Relaxed point defects in TiNbC2 (R-3m)

Each is one defect in a periodic cell, named by the atoms that it adds and removes. Nearby atoms may have rearranged, and its site needn't be the most stable one. Unless it was free, the lattice is the bulk crystal's, which may come from another functional.

One C vacancy (C29Nb15Ti15), relaxed in r2SCAN:
59
Lattice="4.6795 -6.304 -5.0814 3.1197 -7.2046 5.0814 -7.7992 -0.9006 -5.0814" pbc="T T T"
Ti -3.117 -7.203 -10.154
Nb -1.483 -8.147 -7.684
Nb -3.121 -5.319 -7.688
C -1.563 -9.893 -6.319
C -0.015 -7.207 -6.318
C -4.674 -4.516 -6.324
Ti -0.011 -9.001 -5.073
Ti 1.573 -6.296 -5.104
Ti -3.126 -3.616 -5.079
Ti -1.468 -6.251 -5.014
C -1.568 -8.102 -3.858
C -3.119 -5.413 -3.857
C 1.555 -13.512 -3.833
C 0.001 -10.83 -3.824
C 3.122 -10.81 -3.833
C 1.582 -8.096 -3.826
C 4.681 -8.098 -3.831
C -0.016 -5.407 -3.846
C 3.126 -5.406 -3.831
C -4.698 -2.687 -3.825
C -1.564 -2.702 -3.837
Nb -3.119 -7.205 -2.581
Nb 3.05 -7.248 -2.612
Nb 3.101 -12.623 -2.527
Nb -1.565 -9.891 -2.514
Nb 1.575 -9.914 -2.518
Nb 4.689 -9.895 -2.537
Nb -0.013 -7.207 -2.509
Nb -4.666 -4.515 -2.514
Nb -1.568 -4.492 -2.522
Nb 1.567 -4.507 -2.543
Nb -3.106 -1.794 -2.532
C 1.553 -11.72 -1.237
C 4.684 -11.71 -1.24
C -3.122 -9.006 -1.245
C -0.005 -9.004 -1.236
C 3.128 -8.993 -1.238
C -4.679 -6.303 -1.243
C -1.561 -6.305 -1.235
C 1.575 -6.303 -1.241
C -3.119 -3.605 -1.233
C -0.003 -3.599 -1.24
C -1.562 -0.9 -1.241
Ti 3.111 -10.801 -0.009
Ti 6.237 -10.821 -0.015
Ti -1.554 -8.09 -0.003
Ti 1.578 -8.09 -0.008
Ti -3.101 -5.411 -0.007
Ti -0.013 -5.406 0.003
Ti -1.552 -2.714 -0.015
Ti 1.542 -2.699 -0.017
Ti 4.681 -8.213 0.061
Ti 3.023 -5.35 0.056
C 4.677 -9.893 1.23
C 0 -7.205 1.245
C 3.129 -7.199 1.225
C 1.569 -4.511 1.229
Nb 3.099 -9 2.546
Nb 1.553 -6.313 2.544
